Relaxed structures: amorphous Fe66B20Ta14

A learned potential made each cell by melting and quenching, and DFT then relaxed it at 0 K.

A cell of the glass, with its volume free (20 B, 66 Fe and 14 Ta atoms), relaxed in r2SCAN:
100
Lattice="10.4474 0 0 0 10.4474 0 0 0 10.4474" pbc="T T T"
Fe 10.078 2.851 0.147
Fe 4.962 2.176 0.367
Fe 10.333 5.459 0.447
B 8.885 6.9 0.429
Ta 7.788 1.662 0.489
B 6.934 7.092 0.478
Ta 4.205 7.915 0.513
Fe 1.8 9.143 0.685
B 4.033 4.023 0.789
Fe 10.073 10.395 0.929
Fe 3.585 0.289 1.023
Fe 5.447 5.749 1.108
Fe 6.054 9.964 1.066
B 1.552 0.576 1.373
Fe 8.292 8.716 1.443
Fe 6.466 3.67 1.58
Fe 2.706 5.54 1.681
Fe 0.117 7.406 1.863
Fe 8.763 3.776 1.974
Ta 2.651 2.502 2.085
Fe 0.195 1.839 2.237
Fe 8.093 6.005 2.199
B 2.417 7.788 2.241
Fe 6.271 7.618 2.429
Ta 0.532 4.498 2.723
Fe 4.41 9.296 2.742
Ta 5.47 1.429 2.845
Fe 4.533 4.07 2.848
B 7.652 2.308 2.904
Fe 8.778 0.461 2.973
B 6.162 5.418 3.026
Ta 1.11 9.637 3.141
Fe 6.865 9.656 3.415
Ta 4.114 6.664 3.493
B 3.481 0.428 3.621
Fe 9.082 8.142 3.848
Fe 1.313 6.953 3.945
B 1.289 2.616 4.042
B 0.255 1.116 4.145
Fe 9.338 2.696 4.134
Fe 6.893 3.795 4.212
Fe 2.605 4.597 4.17
B 5.498 8.398 4.341
Fe 3.646 2.357 4.595
Ta 9.12 5.387 4.591
Fe 6.814 6.629 4.562
Fe 3.123 8.733 4.609
Fe 7.251 1.264 4.809
B 0.507 3.826 4.999
Fe 2.121 0.554 5.195
Fe 4.834 4.824 5.175
B 0.993 5.367 5.347
Fe 9.4 0.164 5.47
Ta 5.005 10.367 5.513
Fe 7.368 9.025 5.6
Fe 0.909 8.903 5.708
B 9.341 8.499 5.81
Fe 0.545 2.069 6.018
Fe 2.609 6.59 6.051
Fe 8.347 2.924 6.223
Fe 0.105 6.874 6.34
Fe 2.511 3.7 6.431
Ta 5.155 7.356 6.394
Ta 5.291 2.637 6.542
Fe 6.811 4.709 6.808
Fe 10.167 4.464 6.95
Ta 8.095 6.831 6.911
Fe 3.178 9.189 6.924
B 9.645 1.31 7.293
Fe 3.118 1.289 7.393
Ta 7.406 0.751 7.512
Fe 1.031 0.103 7.592
Fe 4.372 5.019 7.574
Fe 9.334 9.244 7.701
Fe 6.584 8.891 7.799
Fe 1.228 8.094 8.075
Fe 1.714 5.307 8.195
Fe 0.855 2.712 8.282
Fe 3.371 7.176 8.349
Fe 8.738 2.932 8.534
Fe 9.968 6.415 8.726
B 4.782 8.571 8.684
Fe 6.365 2.961 8.787
Fe 3.653 3.144 8.909
Fe 5.809 6.499 9.036
B 10.228 4.361 9.108
Fe 5.365 0.191 9.159
Fe 9.74 0.74 9.239
Fe 3.001 9.671 9.16
Fe 7.975 7.641 9.262
B 3.634 1.173 9.556
Fe 3.658 5.464 9.846
B 6.187 8.56 9.823
Fe 7.829 9.876 9.814
Fe 1.647 1.211 9.93
B 5.423 4.283 10.039
Ta 7.851 4.913 9.971
Fe 10.122 8.497 9.991
Fe 1.742 6.934 10.276
Fe 1.761 4.02 10.383

A cell of the glass, with its volume free (20 B, 66 Fe and 14 Ta atoms), relaxed in r2SCAN:
100
Lattice="10.4395 0 0 0 10.4395 0 0 0 10.4395" pbc="T T T"
Fe 6.273 10.324 0.109
Fe 3.672 0.343 0.294
Fe 1.281 0.579 0.263
Fe 5.025 6.767 0.341
Fe 2.997 2.76 0.38
Fe 9.047 7.555 0.728
Fe 9.843 1.86 0.85
Fe 2.779 5.187 0.924
Fe 7.389 1.725 1.044
Fe 0.61 4.104 0.966
B 9.536 5.543 1.001
Fe 8.425 3.818 1.285
Fe 8.79 10.05 1.291
Fe 4.943 4.667 1.431
Fe 7.388 5.985 1.502
Fe 2.026 8.944 1.539
Fe 4.495 8.899 1.644
B 6.4 3.388 1.679
Fe 6.831 8.323 1.652
B 3.38 7.063 1.803
B 10.313 8.621 1.914
Fe 4.758 1.822 2.078
Ta 1.075 6.551 2.137
Fe 1.633 2.207 2.261
B 3.426 3.576 2.28
Fe 0.404 0.074 2.588
B 1.82 4.3 2.613
Fe 6.618 0.125 2.747
Fe 5.289 6.684 2.905
Fe 9.925 4.253 3.014
B 6.703 2.298 3.051
Fe 9.223 6.75 3.094
Ta 3.066 0.166 3.358
Ta 8.988 1.585 3.374
Fe 7.42 4.521 3.393
Fe 8.682 9.096 3.38
Fe 3.314 5.488 3.524
Fe 5.212 3.743 3.601
Fe 3.137 8.002 3.707
Fe 0.693 8.577 3.873
Fe 5.533 8.945 4.11
Fe 3.083 2.814 4.178
Fe 7.229 7.16 4.275
Fe 1.203 4.409 4.523
Fe 5.245 1.057 4.578
Fe 1.112 1.48 4.687
B 9.97 10.164 4.796
B 9.859 3.162 4.942
Ta 7.286 2.601 5.317
B 3.793 9.554 5.291
B 4.884 3.017 5.398
Ta 9.048 5.341 5.379
Ta 1.582 6.695 5.407
Fe 4.587 7.091 5.522
Ta 7.643 10.098 5.494
Fe 6.176 5.158 5.551
Fe 9.557 7.965 5.634
Fe 1.664 9.652 5.765
Fe 3.584 4.587 5.86
Fe 9.7 1.472 6.037
Ta 3.464 1.435 6.473
Fe 7.302 7.582 6.644
Fe 5.303 9.695 6.575
Ta 1.024 3.434 6.73
B 1.203 1.037 6.941
B 6.389 1.036 7.025
Fe 8.738 3.421 7.103
Fe 3.402 8.338 7.173
B 8.224 1.04 7.348
Ta 9.951 9.817 7.359
Ta 5.607 3.37 7.507
Fe 10.271 5.774 7.582
B 3.137 3.691 7.725
Fe 2.594 5.902 7.653
B 5.628 8.112 7.713
Fe 7.725 5.486 7.766
Fe 1.021 7.811 7.804
Fe 5.142 6.146 7.901
Fe 7.12 9.693 8.225
Fe 4.925 0.747 8.518
Fe 10.229 1.722 8.479
Fe 2.127 9.946 8.512
Fe 9.049 7.752 8.578
Fe 2.131 1.878 8.685
B 3.938 2.587 8.824
Fe 7.347 1.992 8.894
Fe 1.656 4.309 9.209
Ta 9.477 3.921 9.41
Fe 4.06 4.658 9.423
Fe 6.885 7.356 9.435
Fe 4.766 8.872 9.388
Fe 8.806 0.274 9.56
B 8.573 6.007 9.844
Ta 6.617 4.639 9.899
Fe 0.41 6.247 9.874
Ta 2.706 7.43 9.898
B 0.943 2.561 10.142
Fe 0.36 8.832 10.122
B 7.91 8.958 10.158
Fe 5.37 2.431 10.272

A cell of the glass, with its volume free (20 B, 66 Fe and 14 Ta atoms), relaxed in r2SCAN:
100
Lattice="10.4359 0 0 0 10.4359 0 0 0 10.4359" pbc="T T T"
Fe 5.584 0.335 0.052
Ta 6.257 3.884 0.217
B 7.129 6.171 0.32
Fe 8.624 4.65 0.437
Fe 2.267 5.274 0.391
B 1.282 1.512 0.525
Fe 8.229 2.174 0.538
Fe 0.72 7.38 0.729
Fe 1.752 9.513 0.68
B 0.083 5.309 0.815
Fe 9.456 9.203 0.974
Fe 3.264 0.972 1.182
Fe 3.896 3.546 1.23
Fe 6.857 8.173 1.161
B 10.292 2.053 1.423
Fe 7.386 0.141 1.508
Ta 4.822 6.276 1.486
Fe 4.521 9.261 1.595
Fe 1.624 3.255 1.938
Fe 5.397 1.701 2.124
Ta 9.048 6.789 2.122
Fe 7.098 5.331 2.232
Fe 2.688 7.564 2.331
Fe 1.187 0.803 2.429
B 3.008 4.876 2.536
Fe 7.331 2.866 2.65
Fe 1.107 5.826 2.609
Ta 9.594 3.945 2.729
Fe 9.261 0.955 2.777
B 2.771 9.754 2.766
Fe 5.234 4.215 3.038
B 6.271 9.436 2.957
Ta 0.511 8.894 3.23
Fe 8.367 9.115 3.264
Fe 6.785 7.274 3.533
Fe 4.724 8.237 3.712
Ta 3.296 2.749 3.93
Fe 7.155 0.679 3.952
B 9.871 5.729 4.085
Fe 0.28 2.198 4.27
Ta 4.578 0.165 4.424
Ta 3.823 5.976 4.412
Fe 1.534 4.444 4.496
Fe 1.891 0.359 4.567
Fe 5.973 2.494 4.645
Ta 7.248 5.059 4.728
Fe 0.985 6.883 4.733
Fe 2.642 8.557 4.676
Fe 8.374 2.577 4.835
Fe 9.139 7.499 4.984
Fe 9.466 0.131 5.226
B 5.051 4.172 5.233
Fe 6.71 9.131 5.228
B 5.678 7.204 5.363
B 7.343 7.215 5.847
Fe 1.64 2.234 6.108
Ta 9.787 4.485 6.055
Fe 4.256 8.344 6.335
B 9.667 2.087 6.365
Fe 3.44 3.998 6.438
Fe 7.368 1.111 6.55
Ta 0.859 9.119 6.513
Fe 4.678 1.993 6.606
B 1.468 4.226 6.573
Fe 3.011 0.273 6.651
Ta 2.326 6.429 6.742
Fe 5.038 5.762 6.848
Fe 6.377 3.722 7.009
Fe 8.448 8.904 6.985
Fe 7.882 5.823 7.326
Fe 10.028 6.998 7.262
Fe 5.587 10.198 7.36
Fe 6.31 7.799 7.555
Fe 9.729 0.539 7.672
B 2.778 2.331 7.848
Fe 0.514 2.633 8.077
B 4.11 7.261 8.201
Fe 2.85 8.975 8.366
Ta 8.505 3.059 8.484
Fe 1.964 4.442 8.513
Fe 4.336 3.723 8.711
Fe 3.994 0.929 8.827
Fe 6.226 1.893 8.791
Fe 10.122 5.175 8.906
B 3.393 5.814 8.856
Fe 1.344 7.016 8.931
Fe 1.602 0.564 8.954
Fe 10.431 9.007 9.079
B 7.701 5.33 9.259
Fe 5.454 5.965 9.287
Ta 7.723 9.807 9.306
Fe 5.202 8.632 9.464
B 6.926 7.478 9.558
Fe 8.946 7.18 9.745
Fe 2.543 2.667 9.934
Fe 9.913 0.837 10.124
B 3.624 9.8 10.173
B 4.622 2.19 10.34
Fe 3.276 7.577 10.326
Fe 0.188 3.39 10.405

A cell of the glass, with its volume free (20 B, 66 Fe and 14 Ta atoms), relaxed in r2SCAN:
100
Lattice="10.449 0 0 0 10.449 0 0 0 10.449" pbc="T T T"
Fe 2.117 0.711 0.134
Fe 7.092 8.367 0.055
Fe 0.942 8.882 0.176
B 6.82 10.391 0.159
Ta 9.125 0.268 0.382
Fe 0.845 2.758 0.437
Fe 3.474 2.875 0.756
Fe 5.41 4.365 1.067
B 1.289 7.033 1.113
Fe 5.263 9.638 1.203
Ta 6.431 1.896 1.303
Fe 0.23 5.227 1.352
Ta 9.231 7.504 1.358
Fe 9.247 3.277 1.481
Ta 5.677 6.987 1.722
Ta 2.918 5.282 1.758
Ta 3.08 8.425 1.752
B 2.071 1.804 2.001
Fe 0.143 1.049 2.219
Fe 3.886 0.715 2.265
B 1.937 10.42 2.255
Fe 0.379 9.053 2.542
Ta 7.567 9.59 2.463
Ta 7.446 4.458 2.685
Fe 0.936 3.556 3.036
B 5.765 0.495 3.098
Fe 8.374 1.723 3.146
Fe 3.405 2.955 3.317
Fe 9.517 5.897 3.328
Fe 1.381 6.691 3.314
Fe 5.02 4.938 3.534
Fe 7.106 6.853 3.689
B 8.856 7.994 3.672
Fe 5.334 8.972 3.721
Fe 5.702 2.536 3.782
Fe 3.862 7.006 3.79
Fe 1.864 1.106 4.049
B 10.296 1.757 4.132
Fe 9.494 10.115 4.163
Fe 2.294 9.203 4.307
Fe 9.27 3.788 4.482
Fe 2.769 4.865 4.557
B 7.499 2.719 4.746
Fe 4.286 0.598 4.776
Fe 6.939 0.626 4.92
Fe 0.101 7.933 4.919
Fe 6.719 4.503 5.209
Fe 0.497 5.337 5.218
B 4.037 8.54 5.266
Fe 7.565 8.709 5.251
Fe 0.996 2.95 5.423
Fe 9.104 1.786 5.754
Fe 4.3 3.327 5.819
Ta 8.512 6.276 5.778
Ta 5.435 6.578 5.81
Fe 0.533 0.254 5.961
Ta 2.497 6.968 6.006
B 8.775 10.327 6.019
Fe 5.497 9.354 6.313
Fe 2.671 1.601 6.532
B 1.201 8.825 6.522
B 5.612 4.438 6.921
Fe 3.194 9.661 6.907
Fe 1.922 4.448 7.035
Fe 9.531 8.731 6.958
Fe 7.238 0.081 7.24
Ta 7.443 2.909 7.157
Fe 0.31 6.724 7.213
Fe 5.048 1.225 7.297
Fe 0.618 2.414 7.753
Fe 7.144 5.364 7.828
Fe 3.996 5.305 7.925
Fe 9.662 4.578 7.962
Fe 4.227 7.751 8.033
Ta 7.007 7.878 7.95
Fe 9.374 0.522 8.099
B 8.959 6.619 8.109
Fe 1.325 0.037 8.266
B 2.12 6.224 8.261
Fe 1.638 8.181 8.444
B 3.36 0.595 8.486
Fe 2.951 2.651 8.754
Fe 5.518 9.748 8.925
Ta 5.373 3.377 9.026
B 7.719 9.848 9.15
Fe 7.091 1.433 9.217
Fe 9.263 2.638 9.32
Fe 9.372 8.441 9.294
B 0.349 1.262 9.544
Fe 1.671 4.551 9.5
Fe 5.51 6.091 9.74
Fe 0.232 6.43 9.656
Fe 3.274 9.337 9.657
B 3.763 4.711 10.048
Fe 8.128 6.106 9.969
Fe 4.61 1.07 10.098
B 9.828 4.435 10.126
Fe 3.039 6.785 10.067
B 4.84 8.081 10.232
Fe 7.513 3.87 10.275
